Relaxed structures: RbNaHI

Films of RbNaHI with (110) faces were cut to different thicknesses. Each has the bulk's composition, and bare surfaces. Indices refer to the conventional cell of the ordered crystal (P4mm). The in-plane lattice was held at the bulk's, and all atoms relaxed.

RbNaHI (P4mm), relaxed in AM05 (SIESTA):
{"group": "P4mm", "cell": {"a": 4.331, "c": 7.397}, "sites": [["H", "1a", 0, 0, 0.0812], ["I", "1b", 0.5, 0.5, 0.5054], ["Na", "1a", 0, 0, 0.3787], ["Rb", "1b", 0.5, 0.5, 0.0015]]}

The (110) surface of RbNaHI (P4mm), 6.1 Å film, relaxed in PBE (GPAW):
8
Lattice="7.4422 0 0 0 6.1311 0 0 0 16.0704" pbc="T T F"
I 3.707 0 6.215
Rb 0.004 0 6.492
Na 4.644 3.066 6.764
H 6.776 3.066 6.815
Na 4.644 0 9.306
H 6.776 0 9.255
Rb 0.004 3.066 9.578
I 3.707 3.066 9.855

The (110) surface of RbNaHI (P4mm), 6.1 Å film, relaxed in AM05 (SIESTA):
8
Lattice="7.3981 0 0 0 6.1252 0 0 0 16.0704" pbc="T T F"
I 3.684 0 6.221
Rb 7.397 0 6.51
Na 4.61 3.063 6.773
H 6.749 3.063 6.811
Na 4.61 0 9.298
H 6.749 0 9.259
Rb 7.397 3.063 9.561
I 3.684 3.063 9.85

The (110) surface of RbNaHI (P4mm), 9.2 Å film, relaxed in PBE (GPAW):
12
Lattice="7.4422 0 0 0 6.1311 0 0 0 19.1408" pbc="T T F"
I 3.769 0 6.243
Rb 0.047 0 6.637
Na 4.689 3.066 6.576
H 6.808 3.066 6.77
Na 4.55 0 9.57
H 6.75 0 9.57
I 3.556 3.066 9.57
Rb 7.355 3.066 9.57
H 6.808 3.066 12.371
Rb 0.047 0 12.503
Na 4.689 3.066 12.565
I 3.769 0 12.897

The (110) surface of RbNaHI (P4mm), 9.2 Å film, relaxed in AM05 (SIESTA):
12
Lattice="7.3981 0 0 0 6.1252 0 0 0 19.1408" pbc="T T F"
I 3.752 0 6.282
Na 4.655 3.063 6.58
Rb 0.053 0 6.669
H 6.783 3.063 6.761
Na 4.502 0 9.57
H 6.723 0 9.57
I 3.521 3.063 9.57
Rb 7.29 3.063 9.57
H 6.783 3.063 12.379
Rb 0.053 0 12.472
Na 4.655 3.063 12.561
I 3.752 0 12.859

The (110) surface of RbNaHI (P4mm), 12.3 Å film, relaxed in PBE (GPAW):
16
Lattice="7.4422 0 0 0 6.1311 0 0 0 22.2112" pbc="T T F"
I 3.852 0 6.179
Na 4.756 3.066 6.6
Rb 0.133 0 6.704
H 6.867 3.066 6.879
Na 4.521 0 9.428
H 6.714 0 9.566
I 3.547 3.066 9.564
Rb 7.315 3.066 9.696
Rb 7.315 0 12.515
I 3.547 0 12.648
H 6.714 3.066 12.645
Na 4.521 3.066 12.783
H 6.867 0 15.332
Rb 0.133 3.066 15.507
Na 4.756 0 15.611
I 3.852 3.066 16.032

The (110) surface of RbNaHI (P4mm), 12.3 Å film, relaxed in AM05 (SIESTA):
16
Lattice="7.3981 0 0 0 6.1252 0 0 0 22.2112" pbc="T T F"
I 3.834 0 6.212
Na 4.724 3.063 6.622
Rb 0.136 0 6.741
H 6.843 3.063 6.889
Na 4.479 0 9.433
H 6.684 0 9.57
I 3.521 3.063 9.581
Rb 7.261 3.063 9.705
Rb 7.261 0 12.506
I 3.521 0 12.631
H 6.684 3.063 12.642
Na 4.479 3.063 12.778
H 6.843 0 15.323
Rb 0.136 3.063 15.47
Na 4.724 0 15.589
I 3.834 3.063 15.999
